Relaxed structures from a DFT study of Zr on In's site at the coherent twin boundary on (111) in InAs (F-43m)

They can include metastable forms and reference structures, such as a clean host or a free molecule. Learned potentials proposed many of the starting structures, and made any amorphous part.

A guest at one site (As120In119Zr, charge +1), relaxed in r2SCAN:
240
Lattice="12.9594 -7.4821 0 0 14.9643 0 0 0 35.287" pbc="T T T"
In 6.486 -3.744 0.002
In 10.802 -3.713 0.005
In 4.342 -0.016 0.006
In 8.64 0 0.001
In 6.474 3.738 0.002
In 10.775 3.73 0.006
In 2.158 3.768 0.006
In 0.001 7.489 0.002
In 4.32 7.482 0.001
In 8.617 7.466 0.006
In 2.185 11.211 0.005
As 6.478 -3.74 2.641
As 10.793 -3.74 2.644
As 0.001 0 2.609
As 4.325 0.006 2.644
As 8.64 0 2.641
As 2.167 3.742 2.644
As 6.483 3.742 2.642
As 10.803 3.735 2.644
As 0.001 7.48 2.641
As 4.321 7.482 2.641
As 8.636 7.487 2.644
As 2.158 11.217 2.644
In 8.634 -4.984 3.533
In 2.184 -1.26 3.533
In 6.485 -1.248 3.53
In 10.8 -1.242 3.53
In 0.001 2.521 3.533
In 4.328 2.498 3.533
In 8.637 2.491 3.531
In 2.162 6.24 3.53
In 6.476 6.234 3.531
In 10.777 6.222 3.533
In 0.001 9.969 3.533
In 4.324 9.974 3.53
As 8.638 -4.986 6.169
As 2.157 -1.245 6.166
As 6.481 -1.245 6.167
As 10.799 -1.248 6.168
As 0.001 2.49 6.166
As 4.324 2.496 6.169
As 8.642 2.493 6.168
As 2.162 6.234 6.167
As 6.481 6.237 6.168
As 10.804 6.238 6.166
As 0.001 9.973 6.169
As 4.319 9.976 6.167
In 10.796 -6.232 7.057
In 4.323 -2.495 7.054
In 8.64 -2.492 7.06
In 6.483 1.248 7.06
In 10.801 1.246 7.06
In 2.166 1.25 7.057
In 0.001 4.991 7.054
In 4.322 4.99 7.06
In 8.639 4.988 7.054
In 2.162 8.728 7.06
In 6.479 8.73 7.06
In 0.001 12.465 7.057
As 10.8 -6.235 9.705
As 4.319 -2.493 9.703
As 8.64 -2.494 9.707
As 2.16 1.247 9.704
As 6.481 1.248 9.708
As 10.8 1.247 9.707
As 0.001 4.986 9.703
As 4.321 4.989 9.708
As 8.642 4.989 9.703
As 2.16 8.729 9.707
As 6.48 8.73 9.707
As 0.001 12.47 9.705
In 8.64 -4.988 10.589
In 2.16 -1.247 10.588
In 6.479 -1.247 10.588
In 10.8 -1.248 10.588
In 0 2.493 10.588
In 4.32 2.494 10.589
In 8.64 2.495 10.588
In 2.159 6.234 10.588
In 6.481 6.235 10.588
In 10.8 6.235 10.588
In 0 9.976 10.589
In 4.319 9.977 10.588
As 8.641 -4.988 13.229
As 2.16 -1.247 13.229
As 6.48 -1.247 13.229
As 10.801 -1.247 13.229
As 0.001 2.494 13.229
As 4.32 2.494 13.229
As 8.64 2.495 13.229
As 2.16 6.235 13.229
As 6.481 6.235 13.229
As 10.8 6.235 13.229
As 0.001 9.977 13.229
As 4.32 9.977 13.229
In 6.48 -3.741 14.11
In 10.8 -3.741 14.11
In 0 0 14.11
In 4.32 0 14.11
In 8.64 0 14.108
In 2.16 3.741 14.11
In 6.48 3.741 14.11
In 10.8 3.741 14.11
In 0 7.483 14.11
In 4.32 7.482 14.108
In 8.64 7.482 14.11
In 2.16 11.223 14.11
As 6.48 -3.741 16.754
As 10.8 -3.741 16.754
As 0 0 16.753
As 4.32 0 16.754
As 8.64 0 16.753
As 2.16 3.741 16.754
As 6.48 3.741 16.754
As 10.8 3.741 16.754
As 0 7.482 16.754
As 4.32 7.482 16.753
As 8.64 7.482 16.754
As 2.16 11.223 16.754
In 10.799 -6.235 17.632
In 4.32 -2.494 17.632
In 8.639 -2.494 17.633
In 2.16 1.247 17.632
In 6.48 1.247 17.633
In 10.799 1.247 17.633
In 0 4.988 17.632
In 4.32 4.988 17.633
In 8.639 4.988 17.632
In 2.16 8.729 17.633
In 6.479 8.729 17.633
In 0 12.47 17.632
As 10.799 -6.235 20.278
As 4.32 -2.494 20.278
As 8.64 -2.494 20.279
As 2.16 1.247 20.278
As 6.48 1.247 20.279
As 10.799 1.247 20.279
As 0 4.988 20.278
As 4.319 4.988 20.279
As 8.639 4.988 20.278
As 2.16 8.729 20.279
As 6.479 8.729 20.279
As 0 12.47 20.278
In 8.639 -4.988 21.155
In 2.159 -1.247 21.155
In 6.479 -1.248 21.156
In 10.799 -1.247 21.156
In -0.001 2.494 21.155
In 4.319 2.494 21.155
In 8.639 2.494 21.156
In 2.159 6.235 21.156
In 6.479 6.234 21.156
In 10.799 6.235 21.155
In -0.001 9.976 21.155
In 4.319 9.976 21.156
As 8.64 -4.989 23.802
As 2.16 -1.247 23.802
As 6.479 -1.248 23.803
As 10.8 -1.247 23.803
As 0 2.494 23.802
As 4.319 2.493 23.802
As 8.639 2.494 23.803
As 2.159 6.235 23.803
As 6.479 6.234 23.803
As 10.799 6.235 23.802
As 0 9.976 23.802
As 4.32 9.976 23.803
In 6.48 -3.742 24.684
In 10.799 -3.742 24.683
In -0.001 -0.001 24.681
In 4.319 0 24.682
In 8.639 -0.001 24.682
In 2.159 3.74 24.683
In 6.477 3.74 24.684
In 10.799 3.741 24.683
In -0.001 7.483 24.684
In 4.319 7.482 24.682
In 8.639 7.482 24.683
In 2.159 11.223 24.682
As 6.483 -3.743 27.344
As 10.8 -3.739 27.342
As 0 0 27.341
As 4.321 -0.001 27.342
As 8.64 0 27.34
As 2.16 3.743 27.342
As 6.476 3.739 27.344
As 10.798 3.74 27.343
As 0 7.486 27.344
As 4.32 7.482 27.34
As 8.638 7.481 27.342
As 2.162 11.222 27.342
In 8.644 -4.99 28.217
In 2.161 -1.247 28.211
In 6.482 -1.248 28.215
In 10.8 -1.244 28.215
In 0 2.495 28.211
In 4.316 2.492 28.217
In 8.638 2.493 28.215
In 2.16 6.238 28.215
In 6.477 6.234 28.215
In 10.799 6.235 28.21
In 0.001 9.981 28.217
In 4.322 9.975 28.215
As 8.638 -4.988 30.871
As 2.167 -1.252 30.865
As 6.484 -1.25 30.865
As 10.8 -1.242 30.865
As -0.001 2.502 30.865
As 4.321 2.494 30.871
As 8.635 2.492 30.865
As 2.159 6.24 30.865
As 6.475 6.232 30.865
As 10.792 6.231 30.865
As 0 9.975 30.871
As 4.324 9.974 30.865
In 10.801 -6.236 31.72
In 4.329 -2.499 31.741
In 8.646 -2.491 31.744
In 2.158 1.246 31.72
In 6.479 1.24 31.744
In 10.794 1.251 31.744
In 0 4.998 31.741
In 4.314 4.991 31.744
In 8.631 4.983 31.741
In 2.166 8.733 31.744
In 6.481 8.723 31.744
In 0 12.472 31.72
As 10.819 -6.247 34.406
As 4.327 -2.498 34.389
As 8.639 -2.494 34.393
As 2.14 1.235 34.407
As 6.479 1.247 34.393
As 10.801 1.247 34.393
As 0 4.996 34.39
As 4.32 4.987 34.393
As 8.633 4.984 34.389
As 2.16 8.729 34.393
As 6.481 8.73 34.393
As 0 12.493 34.406
Zr 0 0 35.278
